Relaxed surfaces of Ga2Al5IrO12 (P-1)

Miller indices refer to the conventional cell with roughly a = 12.1 Å, b = 6.0 Å, c = 5.7 Å, alpha = 90.0°, beta = 103.6°, gamma = 90.0°. A slab's termination, or an adsorbate's site, needn't be the most stable one. Unless it was free, the lattice is the bulk crystal's, which may come from another functional.

A (100) slab (10 Al, 4 Ga, 2 Ir and 24 O atoms), relaxed in r2SCAN with the first 16 atoms held:
40
Lattice="5.701 0 0 -0.003 5.9725 0 0 0 24.3087" pbc="T T F"
Al 0.003 1.48 10.227
Ga 5.663 4.465 10.23
Al 2.733 2.991 11.002
Al 2.735 5.949 10.997
O 1.568 1.482 11.05
O 4.101 1.481 11.072
O 1.589 4.473 11.051
O 4.088 4.455 11.21
O 2.934 5.88 12.934
O 2.886 3.074 12.953
Ir 4.247 1.498 13.117
O 5.545 3.087 13.13
O 5.493 5.869 13.102
Al 4.293 4.455 13.164
Ga 1.385 0.013 13.986
Al 1.386 2.983 13.969
O 1.177 1.48 7.199
O 4.478 1.481 7.173
O 4.438 4.467 7.249
O 1.207 4.467 7.262
Al 5.672 2.978 7.452
Al 5.67 5.956 7.452
Ga 2.835 1.482 8.049
Al 2.825 4.467 8.07
O 2.842 3.02 9.102
O 2.843 5.916 9.101
O 5.652 0.036 9.254
O 5.653 2.923 9.253
O 1.467 1.543 14.925
O 1.459 4.431 14.985
O 4.29 1.542 15.143
O 4.227 4.439 15.114
Al 4.272 2.984 16.148
Ga 4.273 0.008 16.155
Al 1.432 1.532 16.758
O 0.192 0.147 17.037
O 0.143 2.865 16.99
O 2.714 2.862 17.015
Ir 1.429 4.493 16.961
O 2.667 0.15 17.063

A (20-1) slab (30 Al, 12 Ga, 6 Ir and 72 O atoms), relaxed in r2SCAN:
120
Lattice="5.9725 0 0 0.0203 14.5235 0 0 0 27.0794" pbc="T T F"
O 4.409 2.325 7.244
O 1.517 2.412 7.25
O 0.061 9.612 7.299
O 2.96 9.614 7.3
Ga 5.923 3.173 7.684
Al 2.987 3.11 7.848
Al 1.511 10.393 7.833
Ga 4.496 10.413 7.769
O 4.491 7.421 7.903
O 1.522 7.293 7.966
O 3.07 14.469 7.972
O 5.938 14.463 7.956
O 2.897 4.82 8.099
O 0.078 4.914 8.069
O 1.513 12.091 8.119
O 4.499 12.167 8.085
Al 4.483 0.847 8.609
Al 0.039 8.162 8.562
Al 2.985 8.171 8.592
Ir 1.489 0.946 8.738
Al 1.513 5.733 8.902
Al 0.025 12.936 8.918
Al 3.002 12.937 8.919
Ir 4.472 5.763 9.037
O 5.818 2.022 9.434
O 1.51 9.344 9.426
O 3.102 2.105 9.471
O 4.489 9.329 9.532
O 0.078 6.761 9.937
O 2.918 6.78 10.002
O 1.505 13.839 10.017
O 4.498 13.937 9.963
O 3.047 11.555 10.21
O 5.947 11.551 10.21
O 1.519 4.245 10.259
O 4.433 4.187 10.339
Ga 5.975 3.341 10.724
Al 2.966 3.378 10.733
Ga 1.512 10.69 10.723
Al 4.496 10.695 10.678
Al 2.992 6.779 11.786
Ga 5.96 6.758 11.788
Al 1.502 14.019 11.786
Ga 4.488 13.984 11.778
O 4.426 5.917 12.379
O 1.54 5.987 12.358
O 0.067 13.189 12.395
O 2.936 13.19 12.397
O 1.476 1.118 12.51
O 4.466 1.143 12.518
O 3.051 3.397 12.537
O 2.878 8.41 12.456
O 0.103 8.461 12.468
O 4.492 10.905 12.479
O 5.884 3.409 12.593
O 1.518 10.786 12.569
Al 2.984 1.735 13.528
Al 5.94 1.731 13.534
Al 1.511 9.077 13.524
Ir 4.473 9.154 13.529
Al 0.022 11.752 13.545
Ir 1.488 4.33 13.55
Al 4.451 4.407 13.555
Al 2.977 11.749 13.551
O 4.443 2.697 14.511
O 0.078 10.075 14.486
O 2.91 10.087 14.542
O 1.47 2.578 14.6
O 5.858 5.023 14.611
O 3.083 5.073 14.624
O 1.496 12.341 14.562
O 4.485 12.366 14.569
O 3.025 0.293 14.682
O 5.894 0.295 14.684
O 4.421 7.496 14.721
O 1.535 7.567 14.7
Al 2.969 6.704 15.293
Ga 5.974 6.725 15.292
Ga 1.494 14.023 15.302
Al 4.48 13.988 15.294
Al 2.996 10.105 16.346
Al 1.465 2.789 16.401
Ga 4.449 2.794 16.356
Ga 5.959 10.143 16.355
O 1.528 9.296 16.74
O 4.443 9.238 16.82
O 0.014 1.933 16.869
O 2.914 1.929 16.869
O 3.044 6.703 17.078
O 5.884 6.722 17.143
O 1.484 14.07 17.117
O 4.477 14.168 17.063
O 1.472 4.155 17.547
O 2.859 11.379 17.608
O 0.143 11.461 17.646
O 4.452 4.14 17.653
Ir 1.489 7.721 18.043
Al 2.96 0.546 18.16
Al 5.936 0.547 18.161
Al 4.449 7.75 18.177
Ir 4.472 12.537 18.342
Al 2.976 5.312 18.488
Al 5.922 5.321 18.518
Al 1.479 12.636 18.471
O 1.462 1.316 18.995
O 4.448 1.393 18.96
O 5.883 8.57 19.011
O 3.064 8.664 18.981
O 4.44 6.191 19.114
O 0.044 13.545 19.123
O 2.912 13.538 19.108
Al 4.45 3.091 19.246
O 1.471 6.062 19.176
Al 2.974 10.374 19.231
Ga 1.466 3.07 19.31
Ga 0.039 10.311 19.396
O 3.001 3.87 19.779
O 5.9 3.871 19.78
O 4.444 11.072 19.829
O 1.553 11.159 19.835

A (01-1) slab (30 Al, 12 Ga, 6 Ir and 72 O atoms), relaxed in r2SCAN:
120
Lattice="8.2546 0 0 -1.9251 11.8913 0 0 0 26.4571" pbc="T T F"
O 4.173 0.262 6.706
Ir 4.266 2.065 7.563
O 6.338 2.141 7.61
O 2.242 2.42 7.691
O -0.076 4.299 7.899
O 1.798 6.058 7.983
O 4.48 4.018 8.114
Ga 1.799 4.186 8.136
O 6.383 5.925 8.097
Al 6.381 3.982 8.191
Al 1.922 11.389 8.185
Ga 7.216 0.716 8.383
Al -0.073 6.065 8.387
O 4.05 8.073 8.513
O 5.842 10.656 8.504
Al 2.137 7.733 8.658
O 0.248 7.841 8.7
O 2.317 9.707 8.666
Al 4.238 9.836 9.019
O 0.395 11.823 9.019
O 3.675 11.756 9.1
Ga 5.263 6.845 9.203
Al 2.069 1.796 9.431
O 0.228 1.534 9.472
O 4.063 2.027 9.568
Ga -0.933 10.74 9.721
O 2.209 3.691 9.946
O 6.134 3.807 9.986
Al 4.225 3.935 9.981
O -0.091 5.82 10.213
O 4.086 5.766 10.178
Al 5.077 0.863 10.481
Al -0.137 7.623 10.512
O 2.018 7.636 10.51
O 6.247 7.651 10.601
Ir 2.062 9.646 10.827
O 4.122 9.661 10.791
O -0.004 9.501 10.881
Al 7.261 4.595 11.053
O 6.261 11.359 11.122
O 2.047 11.641 11.221
O 1.968 1.689 11.409
Al 3.116 6.545 11.416
Ir -0.072 1.464 11.499
O 6.149 1.402 11.711
O 3.913 3.552 11.792
Al 2.036 3.611 11.9
O 0.056 3.474 11.989
Al 5.2 10.301 12.004
O 1.972 5.44 12.162
O 6.191 5.395 12.234
Al 6.003 7.226 12.433
Ga 2.916 0.495 12.492
O -0.207 7.478 12.454
O 4.145 7.23 12.673
O 1.762 9.37 12.789
O 6.221 9.115 12.877
Al -0.094 9.362 12.925
Ga 5.059 4.191 13.062
O 4.243 11.124 13.229
O -0.223 11.234 13.228
Ga 0.886 6.276 13.395
Al 6.039 1.104 13.532
O 7.979 1.352 13.58
O 4.184 1.097 13.668
O 1.801 3.237 13.784
O 6.152 2.989 14.003
Al -0.058 3.241 14.024
Ga 3.03 9.972 13.965
O -0.245 5.072 14.223
O 3.974 5.026 14.295
Al 0.745 0.166 14.453
O 5.89 6.993 14.468
Al 3.909 6.856 14.557
O 2.033 6.915 14.665
O -0.203 9.065 14.746
Al 2.83 3.922 15.041
O 3.978 8.777 15.048
Ir 6.018 9.003 14.958
O 1.974 10.717 15.236
O 6.014 11 15.336
Al 6.939 5.871 15.404
Ir 3.884 0.821 15.63
O 5.949 0.966 15.576
O 1.823 0.806 15.666
O -0.301 2.816 15.856
O 3.928 2.831 15.948
Al 6.083 2.844 15.945
Al 0.869 9.604 15.976
O 6.037 4.646 16.244
O 1.86 4.701 16.279
Al 1.721 6.532 16.476
O -0.188 6.66 16.471
O 3.737 6.776 16.511
Ga 4.954 11.618 16.736
O 1.883 8.44 16.889
Al 3.877 8.671 17.026
O 5.717 8.933 16.985
Ga 0.682 3.621 17.254
Al 1.708 0.631 17.438
O 3.625 10.535 17.438
O 0.345 10.602 17.357
O 3.628 0.76 17.791
O 5.697 2.626 17.757
Al 3.809 2.734 17.799
O 1.896 2.394 17.944
O -1.821 11.702 17.954
Al 6.019 4.402 18.07
Ga -1.271 9.751 18.074
Ga 4.147 6.281 18.321
O 1.466 6.448 18.343
Al -0.435 6.485 18.266
Al 2.098 10.969 18.272
O -0.438 4.541 18.361
O 4.147 4.408 18.474
O 6.021 6.168 18.558
O 3.704 8.046 18.766
O -0.393 8.326 18.848
Ir 1.68 8.402 18.894
O 1.773 10.205 19.751

A (100) slab with H added as an adsorbate (10 Al, 4 Ga, 1 H, 2 Ir and 24 O atoms, net moment 1 μB), relaxed in r2SCAN with the first 30 atoms held:
41
Lattice="5.701 0 0 -0.003 5.9725 0 0 0 25.9584" pbc="T T F"
O 5.395 0.036 5.827
O 5.428 2.918 5.813
Ga 5.661 4.463 6.59
Al 5.669 1.479 6.658
O 1.73 4.472 7.356
O 1.638 1.478 7.465
O 4.067 1.485 7.727
Al 2.764 2.987 7.744
Al 2.775 5.949 7.732
O 4.099 4.453 7.89
O 2.838 3.068 9.63
O 2.894 5.885 9.615
Ir 4.237 1.499 9.774
O 5.56 3.07 9.82
Al 4.335 4.456 9.779
O 5.506 5.89 9.795
Ga 1.375 0.025 10.721
Al 1.376 2.979 10.699
O 1.428 4.438 11.646
O 1.507 1.552 11.728
O 4.191 4.421 11.731
O 4.27 1.535 11.812
Ga 4.323 5.947 12.737
Al 4.322 2.993 12.76
O 0.138 2.903 13.638
O 0.192 0.082 13.663
Al 1.363 1.517 13.679
Ir 1.461 4.473 13.685
O 2.804 0.087 13.843
O 2.86 2.904 13.828
O 1.56 1.592 15.606
Al 3 3.008 15.65
Al 3.083 5.835 15.662
O 4.322 4.419 15.766
O 3.965 1.465 16.063
O 1.987 4.446 16.331
Ga 0.036 1.407 16.67
Al 0.204 4.524 16.658
O 0.074 5.913 17.648
O 0.128 3.011 17.67
H 5.303 3.021 18.474

A (100) slab (10 Al, 4 Ga, 2 Ir and 24 O atoms), relaxed in r2SCAN with the first 30 atoms held:
40
Lattice="5.701 0 0 -0.003 5.9725 0 0 0 25.9584" pbc="T T F"
O 5.395 0.036 5.827
O 5.428 2.918 5.813
Ga 5.661 4.463 6.59
Al 5.669 1.479 6.658
O 1.73 4.472 7.356
O 1.638 1.478 7.465
O 4.067 1.485 7.727
Al 2.764 2.987 7.744
Al 2.775 5.949 7.732
O 4.099 4.453 7.89
O 2.838 3.068 9.63
O 2.894 5.885 9.615
Ir 4.237 1.499 9.774
O 5.56 3.07 9.82
Al 4.335 4.456 9.779
O 5.506 5.89 9.795
Ga 1.375 0.025 10.721
Al 1.376 2.979 10.699
O 1.428 4.438 11.646
O 1.507 1.552 11.728
O 4.191 4.421 11.731
O 4.27 1.535 11.812
Ga 4.323 5.947 12.737
Al 4.322 2.993 12.76
O 0.138 2.903 13.638
O 0.192 0.082 13.663
Al 1.363 1.517 13.679
Ir 1.461 4.473 13.685
O 2.804 0.087 13.843
O 2.86 2.904 13.828
O 1.6 1.52 15.569
Al 2.925 0.023 15.724
Al 2.935 2.985 15.713
O 1.631 4.488 15.732
O 4.062 4.495 15.99
O 3.97 1.5 16.099
Al 0.028 4.495 16.8
Ga 0.037 1.51 16.868
O 0.266 3.055 17.644
O 0.301 5.937 17.631
